Relaxed structures: PbO on WSi2N4

In the stack, the two sheets are strained by up to about 3% to share a cell.

The stack (N60O14Pb14Si30W15), relaxed in r2SCAN+rVV10:
133
Lattice="8.7489 0 0 1.6061 12.4377 0 0 0 27.0147" pbc="T T F"
N 1.472 0.836 7
N 4.389 0.836 7.001
N 7.305 0.836 7.001
N 2.961 3.324 7.001
N 5.877 3.324 7.001
N 8.794 3.324 7.001
N 1.533 5.811 7.001
N 4.449 5.811 7.001
N 7.365 5.811 7.001
N 3.021 8.299 7.001
N 5.937 8.299 7.001
N 8.854 8.299 7.001
N 1.592 10.786 7.001
N 4.508 10.786 7.001
N 7.425 10.786 7.001
Si 2.934 1.658 7.493
Si 5.851 1.658 7.493
Si 8.767 1.658 7.493
Si 1.507 4.145 7.493
Si 4.423 4.145 7.493
Si 7.34 4.145 7.493
Si 2.995 6.632 7.493
Si 5.911 6.632 7.493
Si 8.828 6.632 7.493
Si 1.567 9.12 7.493
Si 4.483 9.12 7.493
Si 7.4 9.12 7.493
Si 3.054 11.608 7.493
Si 5.97 11.608 7.493
Si 8.887 11.608 7.493
N 2.933 1.655 9.228
N 5.85 1.655 9.228
N 8.766 1.655 9.227
N 1.505 4.143 9.228
N 4.421 4.143 9.228
N 7.337 4.143 9.228
N 2.993 6.63 9.228
N 5.909 6.63 9.228
N 8.825 6.63 9.228
N 1.564 9.118 9.228
N 4.48 9.118 9.227
N 7.396 9.117 9.228
N 3.052 11.605 9.228
N 5.968 11.605 9.228
N 8.884 11.605 9.228
W 1.483 2.482 10.485
W 4.4 2.482 10.485
W 7.316 2.482 10.485
W 2.97 4.969 10.485
W 5.887 4.969 10.485
W 8.803 4.969 10.485
W 1.542 7.456 10.485
W 4.459 7.456 10.484
W 7.375 7.456 10.485
W 3.029 9.944 10.485
W 5.946 9.944 10.484
W 8.862 9.943 10.485
W 4.517 12.432 10.485
W 7.434 12.432 10.484
W 10.35 12.431 10.484
N 2.934 1.655 11.742
N 5.849 1.656 11.741
N 8.767 1.655 11.739
N 1.504 4.144 11.741
N 4.422 4.142 11.742
N 7.337 4.143 11.742
N 2.992 6.63 11.74
N 5.909 6.63 11.743
N 8.825 6.63 11.742
N 1.563 9.118 11.743
N 4.481 9.117 11.74
N 7.396 9.117 11.742
N 3.051 11.605 11.743
N 5.968 11.606 11.74
N 8.885 11.605 11.739
Si 2.934 1.658 13.477
Si 5.851 1.657 13.476
Si 8.767 1.657 13.473
Si 1.506 4.146 13.475
Si 4.423 4.144 13.476
Si 7.34 4.145 13.477
Si 2.995 6.632 13.474
Si 5.911 6.632 13.479
Si 8.828 6.632 13.476
Si 1.568 9.119 13.478
Si 4.485 9.12 13.473
Si 7.4 9.12 13.477
Si 3.055 11.608 13.479
Si 5.971 11.608 13.474
Si 8.887 11.608 13.472
N 1.472 0.838 13.969
N 4.389 0.836 13.972
N 7.305 0.835 13.957
N 2.959 3.325 13.963
N 5.878 3.324 13.973
N 8.793 3.322 13.966
N 1.533 5.812 13.97
N 4.447 5.81 13.966
N 7.366 5.811 13.969
N 3.025 8.299 13.964
N 5.938 8.299 13.969
N 8.853 8.298 13.97
N 1.591 10.786 13.974
N 4.511 10.785 13.966
N 7.426 10.789 13.962
Pb 7.299 1.06 17.599
Pb 3.781 2.834 17.594
Pb 9.007 4.614 17.593
Pb 5.49 6.39 17.593
Pb 1.964 8.166 17.594
Pb 7.196 9.939 17.595
Pb 3.674 11.72 17.594
O 0.31 0.17 18.806
O 2.924 1.059 18.804
O 5.538 1.947 18.806
O 8.155 2.837 18.805
O 2.019 3.724 18.803
O 4.634 4.613 18.803
O 7.247 5.5 18.804
O 1.113 6.389 18.806
O 3.727 7.278 18.803
O 6.341 8.165 18.805
O 8.956 9.055 18.805
O 2.822 9.943 18.804
O 5.436 10.832 18.803
O 8.05 11.718 18.804
Pb 4.684 0.17 20.013
Pb 1.165 1.948 20.014
Pb 6.393 3.724 20.014
Pb 2.873 5.501 20.013
Pb 8.102 7.277 20.014
Pb 4.582 9.054 20.013
Pb 9.811 10.831 20.014
